Relaxed structures from a DFT study of the reaction AsH2C(CH3)3(g) → AsHC(CH3)3* + H* (dissociative adsorption) at neighbouring atoms of two dimers in one row (bare Ge and bare Ge) on clean Si(001)-2×1

They can include metastable forms and reference structures, such as a clean host or a free molecule. Learned potentials proposed many of the starting structures, and made any amorphous part.

A slab (AsC4Ge2H43Si110), relaxed in r2SCAN+rVV10 with the first 64 atoms held:
160
Lattice="15.3748 0 0 0 15.3748 0 0 0 27.5" pbc="T T F"
H 1.922 0.789 6
H 5.766 0.789 6
H 9.609 0.789 6
H 13.453 0.789 6
H 1.922 3.055 6
H 5.766 3.055 6
H 9.609 3.055 6
H 13.453 3.055 6
H 1.922 4.633 6
H 5.766 4.633 6
H 9.609 4.633 6
H 13.453 4.633 6
H 1.922 6.899 6
H 5.766 6.899 6
H 9.609 6.899 6
H 13.453 6.899 6
H 1.922 8.476 6
H 5.766 8.476 6
H 9.609 8.476 6
H 13.453 8.476 6
H 1.922 10.742 6
H 5.766 10.742 6
H 9.609 10.742 6
H 13.453 10.742 6
H 1.922 12.32 6
H 5.766 12.32 6
H 9.609 12.32 6
H 13.453 12.32 6
H 1.922 14.586 6
H 5.766 14.586 6
H 9.609 14.586 6
H 13.453 14.586 6
Si 1.922 1.922 6.968
Si 5.766 1.922 6.968
Si 9.609 1.922 6.968
Si 13.453 1.922 6.968
Si 1.922 5.766 6.968
Si 5.766 5.766 6.968
Si 9.609 5.766 6.968
Si 13.453 5.766 6.968
Si 1.922 9.609 6.968
Si 5.766 9.609 6.968
Si 9.609 9.609 6.968
Si 13.453 9.609 6.968
Si 1.922 13.453 6.968
Si 5.766 13.453 6.968
Si 9.609 13.453 6.968
Si 13.453 13.453 6.968
Si 0 1.922 8.327
Si 3.844 1.922 8.327
Si 7.687 1.922 8.327
Si 11.531 1.922 8.327
Si 0 5.766 8.327
Si 3.844 5.766 8.327
Si 7.687 5.766 8.327
Si 11.531 5.766 8.327
Si 0 9.609 8.327
Si 3.844 9.609 8.327
Si 7.687 9.609 8.327
Si 11.531 9.609 8.327
Si 0 13.453 8.327
Si 3.844 13.453 8.327
Si 7.687 13.453 8.327
Si 11.531 13.453 8.327
Si 3.902 0.003 9.677
Si 7.672 0.001 9.686
Si 11.586 -0.001 9.688
Si 15.355 0.001 9.686
Si 3.866 3.843 9.686
Si 7.627 3.845 9.686
Si 11.54 3.842 9.683
Si 15.317 3.839 9.672
Si 3.906 7.685 9.683
Si 7.668 7.688 9.689
Si 11.575 7.689 9.691
Si 15.357 7.687 9.682
Si 3.868 11.531 9.685
Si 7.64 11.528 9.69
Si 11.55 11.531 9.681
Si 15.319 11.535 9.673
Si 1.952 0.001 10.94
Si 1.893 3.84 10.933
Si 1.951 7.686 10.94
Si 1.896 11.535 10.933
Si 9.578 3.851 10.955
Si 9.624 7.693 10.97
Si 9.597 11.515 10.959
Si 9.633 15.369 10.958
Si 5.787 0.011 11.13
Si 13.477 0 11.142
Si 5.741 3.849 11.149
Si 13.43 3.826 11.115
Si 5.789 7.679 11.145
Si 13.476 7.688 11.13
Si 5.748 11.526 11.143
Si 13.435 11.548 11.121
Si 1.921 1.923 12.267
Si 9.605 1.923 12.281
Si 1.917 5.76 12.261
Si 9.566 5.77 12.287
Si 1.918 9.614 12.26
Si 9.6 9.608 12.304
Si 9.637 13.439 12.271
Si 1.921 13.453 12.265
Si 13.454 1.924 12.548
Si 13.474 5.743 12.504
Si 13.471 9.627 12.511
Si 5.748 13.465 12.528
Si 13.451 13.456 12.55
Si 5.766 1.924 12.554
Si 5.778 5.763 12.572
Si 5.762 9.602 12.552
Si 11.458 5.78 13.741
Si 7.783 13.448 13.75
Si 3.736 1.817 13.805
Si 11.429 1.82 13.809
Si 0.105 2.03 13.803
Si 7.787 2.045 13.823
Si 0.097 5.634 13.786
Si 7.804 5.677 13.834
Si 3.731 5.864 13.795
Si 3.729 9.507 13.795
Si 7.788 9.602 13.799
Si 11.465 9.629 13.762
Si 0.098 9.74 13.782
Si 0.105 13.346 13.798
Si 11.423 13.525 13.799
Si 3.735 13.566 13.802
Si 0.99 0 14.533
Si 8.719 0.048 14.534
Si 2.846 3.841 14.542
Si 10.503 3.819 14.548
Si 0.932 7.688 14.488
Si 2.852 11.536 14.536
Si 10.834 7.693 14.906
Si 10.867 11.557 14.942
Ge 8.431 11.542 15.045
Ge 8.397 7.66 15.07
Si 3.134 7.685 15.202
Si 10.933 15.365 15.235
Si 3.214 0.003 15.264
Si 0.618 3.84 15.271
Si 8.289 3.851 15.274
Si 0.625 11.535 15.263
H 5.838 6.459 16.259
H 5.721 9.05 16.478
H 7.872 11.589 16.472
C 5.811 6.403 17.351
As 8.344 7.9 17.496
H 4.76 6.299 17.645
C 5.687 8.914 17.564
H 6.345 5.5 17.654
H 8.749 6.441 17.671
H 4.632 8.863 17.852
C 6.411 7.643 17.993
H 6.125 9.8 18.031
C 6.39 7.511 19.515
H 6.929 6.621 19.848
H 5.354 7.421 19.859
H 6.83 8.382 20.004

A slab (AsC4Ge2H43Si110), relaxed in r2SCAN+rVV10 with the first 64 atoms held:
160
Lattice="15.3748 0 0 0 15.3748 0 0 0 27.5" pbc="T T F"
H 1.922 0.789 6
H 5.766 0.789 6
H 9.609 0.789 6
H 13.453 0.789 6
H 1.922 3.055 6
H 5.766 3.055 6
H 9.609 3.055 6
H 13.453 3.055 6
H 1.922 4.633 6
H 5.766 4.633 6
H 9.609 4.633 6
H 13.453 4.633 6
H 1.922 6.899 6
H 5.766 6.899 6
H 9.609 6.899 6
H 13.453 6.899 6
H 1.922 8.476 6
H 5.766 8.476 6
H 9.609 8.476 6
H 13.453 8.476 6
H 1.922 10.742 6
H 5.766 10.742 6
H 9.609 10.742 6
H 13.453 10.742 6
H 1.922 12.32 6
H 5.766 12.32 6
H 9.609 12.32 6
H 13.453 12.32 6
H 1.922 14.586 6
H 5.766 14.586 6
H 9.609 14.586 6
H 13.453 14.586 6
Si 1.922 1.922 6.968
Si 5.766 1.922 6.968
Si 9.609 1.922 6.968
Si 13.453 1.922 6.968
Si 1.922 5.766 6.968
Si 5.766 5.766 6.968
Si 9.609 5.766 6.968
Si 13.453 5.766 6.968
Si 1.922 9.609 6.968
Si 5.766 9.609 6.968
Si 9.609 9.609 6.968
Si 13.453 9.609 6.968
Si 1.922 13.453 6.968
Si 5.766 13.453 6.968
Si 9.609 13.453 6.968
Si 13.453 13.453 6.968
Si 0 1.922 8.327
Si 3.844 1.922 8.327
Si 7.687 1.922 8.327
Si 11.531 1.922 8.327
Si 0 5.766 8.327
Si 3.844 5.766 8.327
Si 7.687 5.766 8.327
Si 11.531 5.766 8.327
Si 0 9.609 8.327
Si 3.844 9.609 8.327
Si 7.687 9.609 8.327
Si 11.531 9.609 8.327
Si 0 13.453 8.327
Si 3.844 13.453 8.327
Si 7.687 13.453 8.327
Si 11.531 13.453 8.327
Si 3.906 0 9.677
Si 15.357 0 9.684
Si 3.858 3.844 9.684
Si 7.631 3.846 9.686
Si 11.547 3.843 9.686
Si 15.308 3.844 9.684
Si 3.909 7.686 9.68
Si 7.675 7.688 9.687
Si 11.591 7.688 9.685
Si 15.355 7.687 9.685
Si 3.861 11.531 9.683
Si 7.631 11.53 9.684
Si 11.551 11.534 9.682
Si 15.31 11.531 9.682
Si 7.673 15.373 9.684
Si 11.592 15.373 9.684
Si 1.953 0.001 10.937
Si 1.888 3.846 10.943
Si 1.953 7.687 10.936
Si 1.89 11.531 10.939
Si 9.59 11.528 10.944
Si 9.639 15.365 10.948
Si 9.586 3.85 10.952
Si 9.641 7.692 10.954
Si 5.791 0 11.131
Si 13.481 0 11.14
Si 5.736 3.844 11.135
Si 13.421 3.845 11.146
Si 5.793 7.686 11.137
Si 13.479 7.687 11.141
Si 5.738 11.531 11.135
Si 13.425 11.531 11.141
Si 1.921 1.922 12.266
Si 9.61 1.917 12.264
Si 1.918 5.77 12.27
Si 9.603 5.768 12.281
Si 1.918 9.607 12.264
Si 9.609 9.62 12.275
Si 9.605 13.442 12.278
Si 1.922 13.454 12.265
Si 5.763 1.92 12.537
Si 5.765 5.763 12.546
Si 5.77 9.609 12.538
Si 13.437 9.609 12.547
Si 5.765 13.456 12.537
Si 13.45 13.454 12.549
Si 13.449 1.919 12.551
Si 13.433 5.768 12.554
Si 3.742 1.819 13.796
Si 11.42 1.809 13.801
Si 0.105 2.023 13.803
Si 7.786 2.011 13.788
Si 7.798 5.648 13.773
Si 0.094 5.66 13.801
Si 3.741 5.879 13.801
Si 11.414 5.904 13.825
Si 3.742 9.51 13.789
Si 11.422 9.484 13.823
Si 0.096 9.716 13.794
Si 7.805 9.72 13.757
Si 7.778 13.347 13.802
Si 0.106 13.35 13.801
Si 11.426 13.545 13.808
Si 3.743 13.566 13.795
Si 1.003 -0.001 14.536
Si 2.86 3.848 14.532
Si 10.553 3.854 14.508
Si 0.971 7.689 14.537
Si 2.858 11.538 14.526
Si 10.55 11.515 14.54
Si 8.664 15.364 14.521
Ge 8.511 7.684 14.832
Si 0.637 3.844 15.249
Si 8.333 3.829 15.201
Si 0.636 11.53 15.248
Si 3.23 0.004 15.26
Si 3.204 7.7 15.25
Si 10.884 15.367 15.253
Si 10.95 7.693 15.361
Ge 8.26 11.524 15.364
H 5.864 8.552 16.64
H 6.274 5.099 16.835
As 7.22 7.972 16.956
H 4.891 6.086 17.367
C 5.818 5.605 17.69
H 7.798 9.096 17.771
H 8.558 5.42 17.921
C 6.777 6.602 18.331
H 5.564 4.838 18.427
C 8.081 5.939 18.755
H 8.788 6.659 19.172
H 5.197 7.843 19.178
H 7.865 5.195 19.528
C 6.11 7.332 19.491
H 6.778 8.059 19.956
H 5.834 6.597 20.253

A slab (AsC4Ge2H43Si110), relaxed in r2SCAN+rVV10 with the first 64 atoms held:
160
Lattice="15.3748 0 0 0 15.3748 0 0 0 27.5" pbc="T T F"
H 1.922 0.789 6
H 5.766 0.789 6
H 9.609 0.789 6
H 13.453 0.789 6
H 1.922 3.055 6
H 5.766 3.055 6
H 9.609 3.055 6
H 13.453 3.055 6
H 1.922 4.633 6
H 5.766 4.633 6
H 9.609 4.633 6
H 13.453 4.633 6
H 1.922 6.899 6
H 5.766 6.899 6
H 9.609 6.899 6
H 13.453 6.899 6
H 1.922 8.476 6
H 5.766 8.476 6
H 9.609 8.476 6
H 13.453 8.476 6
H 1.922 10.742 6
H 5.766 10.742 6
H 9.609 10.742 6
H 13.453 10.742 6
H 1.922 12.32 6
H 5.766 12.32 6
H 9.609 12.32 6
H 13.453 12.32 6
H 1.922 14.586 6
H 5.766 14.586 6
H 9.609 14.586 6
H 13.453 14.586 6
Si 1.922 1.922 6.968
Si 5.766 1.922 6.968
Si 9.609 1.922 6.968
Si 13.453 1.922 6.968
Si 1.922 5.766 6.968
Si 5.766 5.766 6.968
Si 9.609 5.766 6.968
Si 13.453 5.766 6.968
Si 1.922 9.609 6.968
Si 5.766 9.609 6.968
Si 9.609 9.609 6.968
Si 13.453 9.609 6.968
Si 1.922 13.453 6.968
Si 5.766 13.453 6.968
Si 9.609 13.453 6.968
Si 13.453 13.453 6.968
Si 0 1.922 8.327
Si 3.844 1.922 8.327
Si 7.687 1.922 8.327
Si 11.531 1.922 8.327
Si 0 5.766 8.327
Si 3.844 5.766 8.327
Si 7.687 5.766 8.327
Si 11.531 5.766 8.327
Si 0 9.609 8.327
Si 3.844 9.609 8.327
Si 7.687 9.609 8.327
Si 11.531 9.609 8.327
Si 0 13.453 8.327
Si 3.844 13.453 8.327
Si 7.687 13.453 8.327
Si 11.531 13.453 8.327
Si 3.907 0.001 9.681
Si 7.672 -0.001 9.687
Si 11.589 -0.001 9.686
Si 15.358 0 9.685
Si 3.864 3.843 9.685
Si 7.628 3.845 9.685
Si 11.545 3.841 9.681
Si 15.311 3.841 9.677
Si 3.911 7.687 9.684
Si 7.674 7.689 9.69
Si 11.586 7.689 9.687
Si 15.357 7.687 9.683
Si 3.865 11.531 9.686
Si 7.628 11.53 9.685
Si 11.545 11.533 9.681
Si 15.313 11.533 9.675
Si 1.953 0 10.941
Si 1.89 3.841 10.934
Si 9.583 3.846 10.946
Si 1.953 7.687 10.938
Si 1.891 11.534 10.933
Si 9.583 11.525 10.946
Si 9.636 7.695 10.962
Si 9.636 15.367 10.955
Si 5.792 0.002 11.139
Si 13.48 0.001 11.139
Si 5.74 3.846 11.145
Si 13.424 3.836 11.128
Si 5.795 7.687 11.147
Si 13.48 7.686 11.134
Si 5.741 11.529 11.147
Si 13.426 11.538 11.125
Si 1.918 1.923 12.267
Si 9.605 1.922 12.272
Si 1.912 5.762 12.261
Si 9.599 5.761 12.275
Si 1.914 9.612 12.26
Si 9.593 9.623 12.289
Si 9.6 13.44 12.28
Si 1.919 13.452 12.265
Si 13.448 1.922 12.546
Si 13.442 5.753 12.528
Si 13.446 9.621 12.522
Si 5.766 13.457 12.548
Si 13.451 13.453 12.541
Si 5.766 1.922 12.55
Si 5.774 5.766 12.561
Si 5.776 9.607 12.56
Si 3.736 1.817 13.802
Si 11.422 1.818 13.803
Si 0.1 2.028 13.801
Si 7.789 2.027 13.81
Si 0.087 5.641 13.784
Si 7.813 5.646 13.795
Si 3.731 5.867 13.791
Si 11.432 5.879 13.792
Si 3.732 9.511 13.789
Si 11.442 9.504 13.793
Si 0.088 9.732 13.782
Si 7.803 9.729 13.81
Si 0.101 13.345 13.798
Si 7.783 13.355 13.814
Si 11.43 13.545 13.8
Si 3.737 13.563 13.801
Si 0.981 0 14.535
Si 8.678 0.001 14.523
Si 2.845 3.843 14.534
Si 10.543 3.855 14.526
Si 0.933 7.687 14.497
Si 2.847 11.537 14.532
Si 10.562 11.518 14.548
Ge 8.572 7.687 14.825
Si 3.143 7.69 15.205
Si 10.9 15.369 15.249
Si 3.206 0.002 15.255
Si 0.62 3.844 15.261
Si 8.32 3.841 15.253
Si 11.017 7.691 15.285
Si 0.621 11.53 15.257
Ge 8.274 11.541 15.395
H 5.514 6.352 16.618
H 5.508 8.968 16.697
As 8.1 7.65 17.274
C 5.63 6.359 17.704
C 5.621 8.894 17.782
H 8.843 6.495 17.883
H 8.825 8.791 17.93
H 6.165 5.453 17.999
H 4.625 6.32 18.135
H 6.147 9.783 18.136
C 6.342 7.615 18.192
H 4.615 8.896 18.21
C 6.579 7.57 19.696
H 7.126 6.674 19.995
H 7.123 8.448 20.05
H 5.609 7.553 20.204

A slab (AsC4Ge2H43Si110), relaxed in r2SCAN+rVV10 with the first 64 atoms held:
160
Lattice="15.3748 0 0 0 15.3748 0 0 0 27.5" pbc="T T F"
H 1.922 0.789 6
H 5.766 0.789 6
H 9.609 0.789 6
H 13.453 0.789 6
H 1.922 3.055 6
H 5.766 3.055 6
H 9.609 3.055 6
H 13.453 3.055 6
H 1.922 4.633 6
H 5.766 4.633 6
H 9.609 4.633 6
H 13.453 4.633 6
H 1.922 6.899 6
H 5.766 6.899 6
H 9.609 6.899 6
H 13.453 6.899 6
H 1.922 8.476 6
H 5.766 8.476 6
H 9.609 8.476 6
H 13.453 8.476 6
H 1.922 10.742 6
H 5.766 10.742 6
H 9.609 10.742 6
H 13.453 10.742 6
H 1.922 12.32 6
H 5.766 12.32 6
H 9.609 12.32 6
H 13.453 12.32 6
H 1.922 14.586 6
H 5.766 14.586 6
H 9.609 14.586 6
H 13.453 14.586 6
Si 1.922 1.922 6.968
Si 5.766 1.922 6.968
Si 9.609 1.922 6.968
Si 13.453 1.922 6.968
Si 1.922 5.766 6.968
Si 5.766 5.766 6.968
Si 9.609 5.766 6.968
Si 13.453 5.766 6.968
Si 1.922 9.609 6.968
Si 5.766 9.609 6.968
Si 9.609 9.609 6.968
Si 13.453 9.609 6.968
Si 1.922 13.453 6.968
Si 5.766 13.453 6.968
Si 9.609 13.453 6.968
Si 13.453 13.453 6.968
Si 0 1.922 8.327
Si 3.844 1.922 8.327
Si 7.687 1.922 8.327
Si 11.531 1.922 8.327
Si 0 5.766 8.327
Si 3.844 5.766 8.327
Si 7.687 5.766 8.327
Si 11.531 5.766 8.327
Si 0 9.609 8.327
Si 3.844 9.609 8.327
Si 7.687 9.609 8.327
Si 11.531 9.609 8.327
Si 0 13.453 8.327
Si 3.844 13.453 8.327
Si 7.687 13.453 8.327
Si 11.531 13.453 8.327
Si 3.906 0.001 9.679
Si 7.673 -0.001 9.687
Si 11.589 -0.001 9.687
Si 15.355 0 9.685
Si 3.859 3.843 9.683
Si 7.63 3.845 9.684
Si 11.551 3.841 9.683
Si 15.309 3.844 9.683
Si 3.909 7.687 9.679
Si 7.675 7.689 9.687
Si 11.591 7.689 9.685
Si 15.356 7.687 9.684
Si 3.861 11.531 9.683
Si 7.629 11.53 9.684
Si 11.551 11.533 9.683
Si 15.311 11.531 9.681
Si 1.952 0 10.937
Si 1.89 3.844 10.941
Si 9.589 3.844 10.943
Si 1.953 7.687 10.935
Si 1.891 11.53 10.939
Si 9.588 11.529 10.943
Si 9.641 7.695 10.953
Si 9.636 15.368 10.957
Si 5.792 0.002 11.135
Si 13.478 0.001 11.144
Si 5.735 3.843 11.135
Si 13.425 3.844 11.144
Si 5.792 7.687 11.136
Si 13.48 7.686 11.141
Si 5.737 11.532 11.137
Si 13.427 11.532 11.14
Si 1.919 1.92 12.266
Si 9.603 1.923 12.274
Si 1.92 5.769 12.266
Si 9.611 5.761 12.263
Si 1.921 9.606 12.265
Si 9.603 9.624 12.277
Si 9.6 13.441 12.282
Si 1.92 13.453 12.265
Si 5.763 1.923 12.543
Si 5.766 5.763 12.541
Si 5.768 9.61 12.541
Si 13.445 9.61 12.545
Si 5.764 13.457 12.541
Si 13.446 1.922 12.555
Si 13.441 5.766 12.551
Si 13.45 13.453 12.55
Si 7.81 5.644 13.75
Si 3.738 1.814 13.798
Si 11.416 1.821 13.811
Si 0.104 2.025 13.804
Si 7.782 2.033 13.806
Si 0.101 5.662 13.799
Si 3.74 5.877 13.798
Si 11.417 5.891 13.813
Si 3.741 9.501 13.794
Si 11.427 9.494 13.812
Si 0.103 9.714 13.798
Si 7.799 9.727 13.767
Si 0.106 13.348 13.801
Si 7.775 13.35 13.809
Si 11.424 13.544 13.81
Si 3.739 13.564 13.796
Si 1 0 14.537
Si 8.656 0.001 14.524
Si 2.856 3.846 14.53
Si 10.532 3.859 14.526
Si 0.989 7.687 14.541
Si 2.857 11.532 14.528
Si 10.549 11.516 14.546
Ge 8.513 7.685 14.807
Si 8.303 3.858 15.237
Si 10.875 15.37 15.249
Si 3.226 0.001 15.263
Si 0.633 3.845 15.254
Si 3.222 7.69 15.265
Si 10.953 7.693 15.326
Si 0.634 11.53 15.255
Ge 8.257 11.522 15.377
As 7.254 7.641 16.96
H 6.335 6.455 17.052
H 6.246 8.753 17.071
H 9.848 6.481 17.965
H 9.723 9.006 17.992
H 8.533 5.502 18.645
C 8.176 7.656 18.719
H 8.335 9.833 18.725
C 9.09 6.436 18.751
C 8.977 8.951 18.788
H 9.609 6.411 19.715
H 6.527 6.672 19.749
H 9.506 8.987 19.745
C 7.114 7.59 19.809
H 6.433 8.443 19.769
H 7.611 7.606 20.784
